Relaxed structures from a DFT study of CH2 adsorbed on Al/Ni-terminated NiAl(110) precovered with 5.3 CH3 per nm²

They can include metastable forms and reference structures, such as a clean host or a free molecule. Learned potentials proposed many of the starting structures, and made any amorphous part.

A slab (Al32C6H17Ni32), relaxed in rev-vdW-DF2 with the first 32 atoms held:
87
Lattice="9.9787 0 0 -3.3262 9.408 0 0 0 22.5" pbc="T T F"
Ni 0 0 6
Al 2.495 0 6
Ni 4.989 0 6
Al 7.484 0 6
Al -0.832 2.352 6
Ni 1.663 2.352 6
Al 4.158 2.352 6
Ni 6.652 2.352 6
Ni -1.663 4.704 6
Al 0.832 4.704 6
Ni 3.326 4.704 6
Al 5.821 4.704 6
Al -2.495 7.056 6
Ni 0 7.056 6
Al 2.495 7.056 6
Ni 4.989 7.056 6
Al 0.832 1.176 8.037
Ni 3.326 1.176 8.037
Al 5.821 1.176 8.037
Ni 8.316 1.176 8.037
Ni 0 3.528 8.037
Al 2.495 3.528 8.037
Ni 4.989 3.528 8.037
Al 7.484 3.528 8.037
Al -0.832 5.88 8.037
Ni 1.663 5.88 8.037
Al 4.158 5.88 8.037
Ni 6.653 5.88 8.037
Ni -1.663 8.232 8.037
Al 0.832 8.232 8.037
Ni 3.326 8.232 8.037
Al 5.821 8.232 8.037
Ni 0.006 0.006 10.027
Al 7.474 0.008 10.044
Al -0.815 2.353 10.005
Al 5.844 4.706 10.049
Al 2.504 7.028 9.99
Ni 5.004 7.046 10.01
Al -2.476 7.056 9.988
Al -0.833 9.392 10.035
Ni 1.686 9.361 10.045
Al 4.191 2.333 10.103
Ni 6.672 2.358 10.145
Al 0.853 4.689 10.143
Ni 3.321 4.653 10.145
Ni 8.311 4.697 10.115
Ni 0 7.049 10.068
Ni 1.72 2.369 10.161
Ni 3.337 8.153 11.928
Ni 3.24 1.129 11.995
Ni 8.344 1.194 11.973
Ni -0.145 3.417 12.031
Ni 5.019 3.611 12
Al 4.203 5.883 12.031
Ni 6.723 6.028 11.975
Ni 1.72 6.084 12.039
Ni -1.732 8.157 11.999
Al 5.77 8.274 12.002
Al 0.835 1.143 12.059
Al -0.728 5.825 12.106
Al 0.734 8.308 12.105
Al 5.865 1.107 12.159
Al 7.411 3.59 12.211
Al 2.464 3.562 12.35
C 4.498 0.555 13.516
C -0.385 1.902 13.703
C 3.084 6.769 13.695
C 6.916 7.458 13.691
H 5.14 3.539 13.949
H 8.618 1.466 14.018
C 6.264 3.514 13.955
H 3.197 7.817 14.041
H -0.359 2.939 14.103
H 2.117 6.393 14.097
H 6.857 6.42 14.081
H -2.101 7.876 14.066
H 1.376 9.025 14.081
H 3.859 6.193 14.243
H 6.122 8.021 14.227
H 4.05 1.228 14.265
H 0.386 1.351 14.28
C 2.404 3.564 14.393
H 6.515 2.585 14.495
H 6.551 4.379 14.573
H 2.33 2.536 14.781
H 3.305 4.015 14.837
H 1.533 4.13 14.761

A slab (Al32C6H17Ni32), relaxed in rev-vdW-DF2 with the first 32 atoms held:
87
Lattice="9.9787 0 0 -3.3262 9.408 0 0 0 22.5" pbc="T T F"
Ni 0 0 6
Al 2.495 0 6
Ni 4.989 0 6
Al 7.484 0 6
Al -0.832 2.352 6
Ni 1.663 2.352 6
Al 4.158 2.352 6
Ni 6.652 2.352 6
Ni -1.663 4.704 6
Al 0.832 4.704 6
Ni 3.326 4.704 6
Al 5.821 4.704 6
Al -2.495 7.056 6
Ni 0 7.056 6
Al 2.495 7.056 6
Ni 4.989 7.056 6
Al 0.832 1.176 8.037
Ni 3.326 1.176 8.037
Al 5.821 1.176 8.037
Ni 8.316 1.176 8.037
Ni 0 3.528 8.037
Al 2.495 3.528 8.037
Ni 4.989 3.528 8.037
Al 7.484 3.528 8.037
Al -0.832 5.88 8.037
Ni 1.663 5.88 8.037
Al 4.158 5.88 8.037
Ni 6.653 5.88 8.037
Ni -1.663 8.232 8.037
Al 0.832 8.232 8.037
Ni 3.326 8.232 8.037
Al 5.821 8.232 8.037
Ni 0.002 0.008 10.001
Al -0.825 2.338 9.998
Al 5.847 4.688 10.013
Al -2.467 7.05 9.987
Al 2.518 7.044 9.983
Ni 5.003 7.046 9.983
Al -0.818 9.399 10
Ni 1.697 9.379 10.027
Al 4.169 9.401 10.045
Al 4.179 2.337 10.1
Ni 6.659 2.336 10.119
Ni 0.011 7.012 10.135
Ni 1.707 2.353 10.164
Ni -1.623 4.701 10.18
Al 0.85 4.691 10.204
Ni 3.334 4.664 10.15
Ni 6.685 5.971 11.872
Ni -1.704 8.209 11.891
Ni 3.376 8.184 11.929
Ni 3.228 1.123 11.983
Ni 8.325 1.158 11.977
Ni -0.167 3.34 12.009
Ni 5.02 3.618 11.98
Ni 1.781 6.125 12.008
Al 0.823 1.095 12.091
Al 4.239 5.91 12.053
Al 5.841 8.226 12.077
Al 0.761 8.327 12.075
Al 5.865 1.11 12.164
Al 7.402 3.557 12.17
Al 2.456 3.566 12.322
Al -0.788 5.875 12.405
C 4.485 0.542 13.502
C -0.396 1.963 13.7
C 3.022 6.747 13.688
H 5.121 3.524 13.933
C 6.24 3.591 13.908
H 8.621 1.515 14.035
H -0.377 3.004 14.088
H 2.046 6.371 14.071
H 3.142 7.786 14.053
H 1.351 9.019 14.081
H 4.033 1.224 14.241
H 3.788 6.161 14.239
H 0.385 1.422 14.274
C 2.429 3.54 14.361
C -0.764 5.947 14.439
H 6.576 2.715 14.489
H 6.482 4.513 14.456
H 2.357 2.506 14.732
H 3.338 3.98 14.797
H 1.571 4.099 14.76
H -1.787 5.819 14.824
H -0.423 6.944 14.767
H -0.119 5.192 14.914

A slab (Al32C6H17Ni32), relaxed in rev-vdW-DF2 with the first 32 atoms held:
87
Lattice="9.9787 0 0 -3.3262 9.408 0 0 0 22.5" pbc="T T F"
Ni 0 0 6
Al 2.495 0 6
Ni 4.989 0 6
Al 7.484 0 6
Al -0.832 2.352 6
Ni 1.663 2.352 6
Al 4.158 2.352 6
Ni 6.652 2.352 6
Ni -1.663 4.704 6
Al 0.832 4.704 6
Ni 3.326 4.704 6
Al 5.821 4.704 6
Al -2.495 7.056 6
Ni 0 7.056 6
Al 2.495 7.056 6
Ni 4.989 7.056 6
Al 0.832 1.176 8.037
Ni 3.326 1.176 8.037
Al 5.821 1.176 8.037
Ni 8.316 1.176 8.037
Ni 0 3.528 8.037
Al 2.495 3.528 8.037
Ni 4.989 3.528 8.037
Al 7.484 3.528 8.037
Al -0.832 5.88 8.037
Ni 1.663 5.88 8.037
Al 4.158 5.88 8.037
Ni 6.653 5.88 8.037
Ni -1.663 8.232 8.037
Al 0.832 8.232 8.037
Ni 3.326 8.232 8.037
Al 5.821 8.232 8.037
Al 7.492 0.007 10
Ni 1.683 2.349 10.033
Ni 6.657 2.353 10.036
Al 0.82 4.706 10.014
Ni 3.338 4.692 10.024
Al 5.827 4.687 9.997
Ni 4.996 7.064 9.997
Ni -3.321 9.399 10.034
Al -0.805 9.39 10.004
Al 4.183 2.325 10.052
Al -0.829 2.354 10.054
Al -2.456 7.044 10.122
Al 2.48 7.053 10.121
Ni -1.653 4.742 10.173
Ni 1.661 9.343 10.171
Ni 0.017 7.047 10.322
Ni 3.315 1.132 11.983
Ni 8.328 1.113 12.015
Al 0.808 1.21 12.027
Ni 0.054 3.513 11.983
Al 2.607 3.468 12.044
Ni 5.097 3.542 12.044
Ni 1.634 5.682 12.007
Ni 6.492 5.721 12.01
Al 4.095 5.948 12.002
Al 5.932 8.14 12.036
Ni -1.575 8.396 12.007
Ni 3.51 8.364 12
Al 5.794 1.237 12.082
Al 7.572 3.414 12.094
Al -0.953 5.916 12.384
Al 0.998 8.149 12.406
C 5.243 4.963 13.429
C 1.898 0.39 13.699
C 1.519 4.299 13.708
C 4.786 8.921 13.713
H 4.332 5.319 13.982
H 8.206 0.559 14.077
H 2.864 0.805 14.06
H 0.558 3.862 14.053
H 1.544 5.343 14.086
H 3.835 8.525 14.12
H -1.488 8.757 14.083
H 1.113 0.951 14.249
H 5.965 4.823 14.244
H 5.58 8.35 14.242
H 2.312 3.763 14.272
C -1.3 5.832 14.396
C 1.286 8.202 14.43
H -1.647 4.826 14.688
H -2.088 6.544 14.686
H 2.016 7.439 14.745
H 1.68 9.185 14.74
H -0.399 6.055 14.987
H 0.359 8.026 14.995

A slab (Al32C6H17Ni32), relaxed in rev-vdW-DF2 with the first 32 atoms held:
87
Lattice="9.9787 0 0 -3.3262 9.408 0 0 0 22.5" pbc="T T F"
Ni 0 0 6
Al 2.495 0 6
Ni 4.989 0 6
Al 7.484 0 6
Al -0.832 2.352 6
Ni 1.663 2.352 6
Al 4.158 2.352 6
Ni 6.652 2.352 6
Ni -1.663 4.704 6
Al 0.832 4.704 6
Ni 3.326 4.704 6
Al 5.821 4.704 6
Al -2.495 7.056 6
Ni 0 7.056 6
Al 2.495 7.056 6
Ni 4.989 7.056 6
Al 0.832 1.176 8.037
Ni 3.326 1.176 8.037
Al 5.821 1.176 8.037
Ni 8.316 1.176 8.037
Ni 0 3.528 8.037
Al 2.495 3.528 8.037
Ni 4.989 3.528 8.037
Al 7.484 3.528 8.037
Al -0.832 5.88 8.037
Ni 1.663 5.88 8.037
Al 4.158 5.88 8.037
Ni 6.653 5.88 8.037
Ni -1.663 8.232 8.037
Al 0.832 8.232 8.037
Ni 3.326 8.232 8.037
Al 5.821 8.232 8.037
Ni 1.683 2.342 10.021
Al -0.801 2.356 9.987
Ni -1.651 4.687 10.019
Al 0.851 4.701 10.046
Al 5.838 4.69 10.008
Al 2.494 7.018 10.001
Ni 0.005 7.074 10.009
Al -0.821 9.403 10.002
Ni 5.005 0.004 10.104
Al 4.185 2.332 10.089
Ni 6.669 2.309 10.133
Ni 3.365 4.712 10.06
Ni 5.006 7.038 10.148
Al 7.482 7.055 10.093
Ni 6.654 9.374 10.13
Al 4.176 9.389 10.167
Ni 3.272 1.131 11.996
Al 0.851 1.226 12.028
Ni 8.435 1.364 11.973
Ni 0.013 3.564 11.994
Ni 5.015 3.552 11.98
Al 7.491 3.574 12.039
Ni 6.642 5.823 11.989
Al -0.845 5.887 12.047
Ni 1.564 5.87 12.017
Ni 3.11 8.094 11.96
Ni -1.615 8.304 11.993
Al 2.534 3.501 12.065
Al 4.18 5.828 12.146
Al 0.787 8.202 12.087
Al 5.871 1.131 12.318
Al 5.819 8.231 12.302
C 2.974 6.69 13.435
C -0.296 2.024 13.689
C 6.415 4.362 13.714
C -0.359 8.993 13.733
H 2.136 6.075 13.873
H -0.218 3.076 14.041
H 3.031 0.639 14.078
H 8.719 1.622 14.06
H 5.437 3.958 14.055
H 6.455 5.421 14.05
H -1.335 8.593 14.075
H 3.241 7.387 14.243
H 0.483 1.474 14.258
H 7.182 3.836 14.317
C 5.732 8.265 14.34
H 0.406 8.443 14.319
C 5.89 1.113 14.364
H 5.843 0.082 14.746
H 5.557 7.25 14.728
H 4.916 8.905 14.708
H 6.794 1.578 14.787
H 5.021 1.665 14.756
H 6.672 8.632 14.78

A slab (Al32C6H17Ni32), relaxed in rev-vdW-DF2 with the first 32 atoms held:
87
Lattice="9.9787 0 0 -3.3262 9.408 0 0 0 22.5" pbc="T T F"
Ni 0 0 6
Al 2.495 0 6
Ni 4.989 0 6
Al 7.484 0 6
Al -0.832 2.352 6
Ni 1.663 2.352 6
Al 4.158 2.352 6
Ni 6.652 2.352 6
Ni -1.663 4.704 6
Al 0.832 4.704 6
Ni 3.326 4.704 6
Al 5.821 4.704 6
Al -2.495 7.056 6
Ni 0 7.056 6
Al 2.495 7.056 6
Ni 4.989 7.056 6
Al 0.832 1.176 8.037
Ni 3.326 1.176 8.037
Al 5.821 1.176 8.037
Ni 8.316 1.176 8.037
Ni 0 3.528 8.037
Al 2.495 3.528 8.037
Ni 4.989 3.528 8.037
Al 7.484 3.528 8.037
Al -0.832 5.88 8.037
Ni 1.663 5.88 8.037
Al 4.158 5.88 8.037
Ni 6.653 5.88 8.037
Ni -1.663 8.232 8.037
Al 0.832 8.232 8.037
Ni 3.326 8.232 8.037
Al 5.821 8.232 8.037
Al -0.806 2.332 10.005
Al 5.856 4.694 10.049
Al -2.454 7.04 9.984
Al 2.527 7.026 9.99
Ni 5.033 7.024 10.015
Ni -3.291 9.397 10.027
Al -0.819 9.387 10.032
Ni 1.704 9.368 10.031
Al 4.165 9.403 10.047
Al 4.188 2.333 10.107
Ni 6.672 2.34 10.131
Ni -1.643 4.675 10.115
Al 0.868 4.678 10.139
Ni 0.023 7.032 10.073
Ni 1.716 2.354 10.182
Ni 3.333 4.659 10.169
Ni 3.336 8.144 11.935
Ni 3.242 1.118 12
Ni 8.352 1.197 11.977
Ni -0.133 3.425 12.022
Ni 5.027 3.606 12.003
Ni 6.706 6.037 11.968
Ni 1.714 6.069 12.031
Ni -1.736 8.162 11.992
Al 5.765 8.283 11.997
Al 0.833 1.113 12.098
Al -0.746 5.832 12.112
Al 4.229 5.892 12.07
Al 0.769 8.312 12.066
Al 5.873 1.101 12.155
Al 7.414 3.557 12.182
Al 2.474 3.552 12.351
C 4.503 0.539 13.509
C -0.387 1.948 13.705
C -1.986 6.716 13.695
C 3.042 6.751 13.7
C 6.291 3.493 13.939
H 5.167 3.552 13.943
H 8.622 1.528 14.049
H 6.999 6.358 14.044
H -0.354 3.005 14.06
H 2.057 6.368 14.06
H -1.893 7.766 14.056
H 3.147 7.79 14.069
H 1.372 9.012 14.08
H 4.063 1.223 14.255
H 0.387 1.419 14.298
H -1.239 6.14 14.283
H 3.796 6.163 14.264
C 2.426 3.546 14.396
H 6.518 2.556 14.474
H 6.603 4.349 14.556
H 2.343 2.517 14.779
H 3.335 3.983 14.836
H 1.564 4.118 14.775

A slab (Al32C5H15Ni32), relaxed in rev-vdW-DF2 with the first 32 atoms held:
84
Lattice="9.9787 0 0 -3.3262 9.408 0 0 0 22.5" pbc="T T F"
Ni 0 0 6
Al 2.495 0 6
Ni 4.989 0 6
Al 7.484 0 6
Al -0.832 2.352 6
Ni 1.663 2.352 6
Al 4.158 2.352 6
Ni 6.652 2.352 6
Ni -1.663 4.704 6
Al 0.832 4.704 6
Ni 3.326 4.704 6
Al 5.821 4.704 6
Al -2.495 7.056 6
Ni 0 7.056 6
Al 2.495 7.056 6
Ni 4.989 7.056 6
Al 0.832 1.176 8.037
Ni 3.326 1.176 8.037
Al 5.821 1.176 8.037
Ni 8.316 1.176 8.037
Ni 0 3.528 8.037
Al 2.495 3.528 8.037
Ni 4.989 3.528 8.037
Al 7.484 3.528 8.037
Al -0.832 5.88 8.037
Ni 1.663 5.88 8.037
Al 4.158 5.88 8.037
Ni 6.653 5.88 8.037
Ni -1.663 8.232 8.037
Al 0.832 8.232 8.037
Ni 3.326 8.232 8.037
Al 5.821 8.232 8.037
Ni 0.003 0.006 10.011
Al 9.148 2.33 10.006
Al 5.844 4.685 10.029
Al -2.459 7.056 10.008
Al 2.524 7.05 10.003
Ni 4.998 7.051 9.997
Al -0.822 9.396 10.002
Ni 1.673 9.374 9.99
Ni 6.68 2.345 10.064
Ni 1.678 2.361 10.112
Al 4.175 2.354 10.064
Ni 3.333 4.667 10.149
Ni 0.028 7.006 10.126
Al 4.163 9.393 10.056
Ni -1.619 4.704 10.184
Al 0.852 4.69 10.209
Ni 3.303 1.139 11.919
Ni 6.687 5.97 11.885
Ni -1.662 8.239 11.923
Ni 8.297 1.139 11.989
Ni -0.157 3.316 12.009
Ni 5.01 3.537 12.004
Ni 1.801 6.098 12.014
Ni 3.33 8.237 12.017
Al 0.858 1.097 12.105
Al 5.795 1.116 12.053
Al 4.244 5.904 12.05
Al 5.85 8.227 12.091
Al 0.784 8.315 12.084
Al 7.403 3.539 12.151
Al 2.475 3.529 12.326
Al -0.781 5.867 12.382
C -0.383 1.99 13.701
C 3.04 6.701 13.698
C 6.286 3.668 13.915
H 8.641 1.516 14.022
H 5.184 3.495 13.994
H -0.388 3.025 14.104
H 2.082 6.286 14.082
H 3.116 7.739 14.083
H 3.834 6.14 14.235
H 0.404 1.455 14.274
C 2.517 3.431 14.362
H 6.474 4.637 14.399
C -0.677 5.853 14.411
H 6.729 2.862 14.525
H 2.704 2.389 14.669
H 1.575 3.763 14.825
H 3.326 4.044 14.786
H 0.213 5.338 14.803
H -0.653 6.898 14.762
H -1.566 5.377 14.852
